Relaxed crystal structures

CaMo2O7 (P21), relaxed in HSE06:
{"group": "P2_1", "cell": {"a": 7.064, "b": 7.418, "c": 7.416, "beta": 101.57}, "sites": [["Ca", "2a", 0.1333, 0, 0.0367], ["Mo", "2a", 0.2482, 0.0948, 0.5655], ["Mo", "2a", 0.3509, 0.5063, 0.0894], ["O", "2a", 0.112, 0.0244, 0.7226], ["O", "2a", 0.1757, 0.9961, 0.3502], ["O", "2a", 0.1879, 0.6821, 0.0249], ["O", "2a", 0.2048, 0.3165, 0.0596], ["O", "2a", 0.2334, 0.3203, 0.5455], ["O", "2a", 0.4824, 0.9966, 0.0496], ["O", "2a", 0.4903, 0.5331, 0.3256]]}

Ca4Al6O12(O2) (R3m), relaxed in HSE06:
{"group": "R3m", "cell": {"a": 12.532, "c": 7.732}, "sites": [["Ca", "3a", 0, 0, 0.32], ["Ca", "9b", 0.1066, 0.8934, 0.8735], ["Al", "18c", -0.0002, 0.7487, 0.4838], ["O", "9b", 0.0925, 0.9075, 0.4474], ["O", "9b", 0.1851, 0.8149, 0.0733], ["O", "18c", 0.7173, 0.7236, 0.7059], ["O", "3a", 0, 0, 0.0287], ["O", "3a", 0, 0, 0.8387]]}

Ca4Al6O12(O2) (Fmm2), relaxed in HSE06:
{"group": "Fmm2", "cell": {"a": 12.721, "b": 12.54, "c": 8.879}, "sites": [["Ca", "8d", 0.1732, 0, 0.16], ["Ca", "8c", 0, 0.1574, 0.8313], ["Al", "16e", 0.3765, 0.1261, -0.0072], ["Al", "8b", 0.25, 0.25, 0.2443], ["O", "8d", 0.1402, 0, 0.4102], ["O", "8c", 0, 0.144, 0.5766], ["O", "16e", 0.2818, 0.138, 0.1353], ["O", "16e", 0.1367, 0.2792, 0.8492], ["O", "8d", 0.0578, 0, 0.9585]]}

Ca10(O2)(PO4)6 (P-3), relaxed in HSE06:
{"group": "P-3", "cell": {"a": 9.393, "c": 6.842}, "sites": [["Ca", "2d", "1/3", "2/3", -0.0128], ["Ca", "2d", "1/3", "2/3", 0.4825], ["Ca", "6g", 0.2412, 0.9946, 0.2408], ["P", "6g", 0.3967, 0.3688, 0.2537], ["O", "6g", 0.325, 0.4836, 0.243], ["O", "6g", 0.5842, 0.4664, 0.2871], ["O", "6g", 0.3694, 0.2723, 0.0626], ["O", "6g", 0.3104, 0.2414, 0.4164], ["O", "2c", 0, 0, 0.1086]]}

Ca10(AsO4)6(O2) (P-3), relaxed in HSE06:
{"group": "P-3", "cell": {"a": 9.843, "c": 6.826}, "sites": [["Ca", "2d", "1/3", "2/3", -0.0084], ["Ca", "2d", "1/3", "2/3", 0.4837], ["Ca", "6g", 0.2476, 1.0118, 0.2381], ["As", "6g", 0.401, 0.3744, 0.2553], ["O", "6g", 0.3334, 0.4992, 0.2439], ["O", "6g", 0.5985, 0.4689, 0.2809], ["O", "6g", 0.3648, 0.2652, 0.0511], ["O", "6g", 0.3127, 0.2404, 0.4339], ["O", "2c", 0, 0, 0.1096]]}

Ca4Ga6O12(O2) (R3m), relaxed in HSE06:
{"group": "R3m", "cell": {"a": 12.821, "c": 7.911}, "sites": [["Ca", "3a", 0, 0, 0.311], ["Ca", "9b", 0.1037, 0.8963, 0.876], ["Ga", "18c", -0.0005, 0.7487, 0.4847], ["O", "9b", 0.0893, 0.9107, 0.4376], ["O", "9b", 0.1802, 0.8198, 0.0686], ["O", "18c", 0.7238, 0.7312, 0.7143], ["O", "3a", 0, 0, 0.0257], ["O", "3a", 0, 0, 0.8399]]}

Ca5Si2O8(O2) (P21/c), relaxed in HSE06:
{"group": "P2_1/c", "cell": {"a": 8.947, "b": 4.861, "c": 11.474, "beta": 109.74}, "sites": [["Ca", "2d", 0.5, 0.5, 0], ["Ca", "4e", 0.2973, -0.0084, 0.1644], ["Ca", "4e", 0.0784, 0.5043, 0.8844], ["Si", "4e", 0.6998, 0.0649, 0.1464], ["O", "4e", 0.701, 0.2031, 0.0162], ["O", "4e", 0.8551, 0.1899, 0.2547], ["O", "4e", 0.5436, 0.1911, 0.1717], ["O", "4e", 0.7075, 0.7328, 0.1478], ["O", "4e", 0.038, 0.1336, 0.0248]]}

Ca9Si4O16(O2) (P21/c), relaxed in HSE06:
{"group": "P2_1/c", "cell": {"a": 15.465, "b": 4.962, "c": 11.379, "beta": 101.22}, "sites": [["Ca", "2d", 0.5, 0.5, 0], ["Ca", "4e", 0.2757, 0.4966, 0.9401], ["Ca", "4e", 0.1645, 0.992, 0.1287], ["Ca", "4e", 0.3886, 0.5066, 0.2506], ["Ca", "4e", 0.0434, 0.5041, 0.8745], ["Si", "4e", 0.8341, 0.0684, 0.1817], ["Si", "4e", 0.3879, 0.07, 0.0665], ["O", "4e", 0.8344, 0.2081, 0.0509], ["O", "4e", 0.9203, 0.1928, 0.272], ["O", "4e", 0.7479, 0.1954, 0.226], ["O", "4e", 0.8385, 0.7419, 0.1816], ["O", "4e", 0.3883, 0.1983, 0.9326], ["O", "4e", 0.4744, 0.2011, 0.1546], ["O", "4e", 0.3009, 0.1988, 0.1083], ["O", "4e", 0.388, 0.7439, 0.0643], ["O", "4e", 0.0212, 0.1311, 0.0206]]}

Ca9Si4O16(O2) (P21/c), relaxed in HSE06:
{"group": "P2_1/c", "cell": {"a": 15.427, "b": 5.032, "c": 11.688, "beta": 102.2}, "sites": [["Ca", "2d", 0.5, 0.5, 0], ["Ca", "4e", 0.2763, 0.4953, 0.94], ["Ca", "4e", 0.1719, -0.0077, 0.1257], ["Ca", "4e", 0.3901, 0.5017, 0.25], ["Ca", "4e", 0.0484, 0.4799, 0.8524], ["Si", "4e", 0.8288, 0.0754, 0.1877], ["Si", "4e", 0.3895, 0.0701, 0.0649], ["O", "4e", 0.8296, 0.1875, 0.0561], ["O", "4e", 0.9152, 0.2122, 0.2727], ["O", "4e", 0.7426, 0.2108, 0.2275], ["O", "4e", 0.8314, 0.753, 0.195], ["O", "4e", 0.3888, 0.1952, 0.9336], ["O", "4e", 0.4763, 0.2029, 0.1522], ["O", "4e", 0.3028, 0.2024, 0.1048], ["O", "4e", 0.3892, 0.7474, 0.065], ["O", "4e", 0.0208, 0.3667, 0.0183]]}

Ca9Si4O16(O2) (P21), relaxed in HSE06:
{"group": "P2_1", "cell": {"a": 15.304, "b": 5.051, "c": 11.783, "beta": 102.26}, "sites": [["Ca", "2a", 0.4957, 0.4807, 0.7534], ["Ca", "2a", 0.27, 0.4722, 0.6976], ["Ca", "2a", 0.7232, 0.4926, 0.8109], ["Ca", "2a", 0.1578, 0.8991, 0.8659], ["Ca", "2a", 0.8155, 0.0037, 0.6191], ["Ca", "2a", 0.3871, 0.4804, 0.0013], ["Ca", "2a", 0.6072, 0.4926, 0.5003], ["Ca", "2a", 0.049, 0.5064, 0.5999], ["Ca", "2a", 0.9583, 0.5, 0.8793], ["Si", "2a", 0.8363, 0.0612, 0.9207], ["Si", "2a", 0.1731, 0.9324, 0.5507], ["Si", "2a", 0.3843, 0.0496, 0.8177], ["Si", "2a", 0.6058, 0.9141, 0.6873], ["O", "2a", 0.8344, 0.1991, 0.7927], ["O", "2a", 0.1755, 0.8225, 0.68], ["O", "2a", 0.9251, 0.1934, 0.0014], ["O", "2a", 0.0843, 0.799, 0.4649], ["O", "2a", 0.7505, 0.1813, 0.9684], ["O", "2a", 0.259, 0.8, 0.5103], ["O", "2a", 0.8391, 0.7424, 0.9148], ["O", "2a", 0.1653, 0.2543, 0.5446], ["O", "2a", 0.3833, 0.1767, 0.6871], ["O", "2a", 0.6079, 0.7865, 0.8171], ["O", "2a", 0.4731, 0.1801, 0.9035], ["O", "2a", 0.5189, 0.7787, 0.6006], ["O", "2a", 0.2974, 0.1785, 0.859], ["O", "2a", 0.6926, 0.7847, 0.6461], ["O", "2a", 0.3836, 0.7269, 0.8178], ["O", "2a", 0.6063, 0.2353, 0.687], ["O", "2a", 0.0772, 0.4823, 0.7887], ["O", "2a", 0.0204, 0.7214, 0.7524]]}
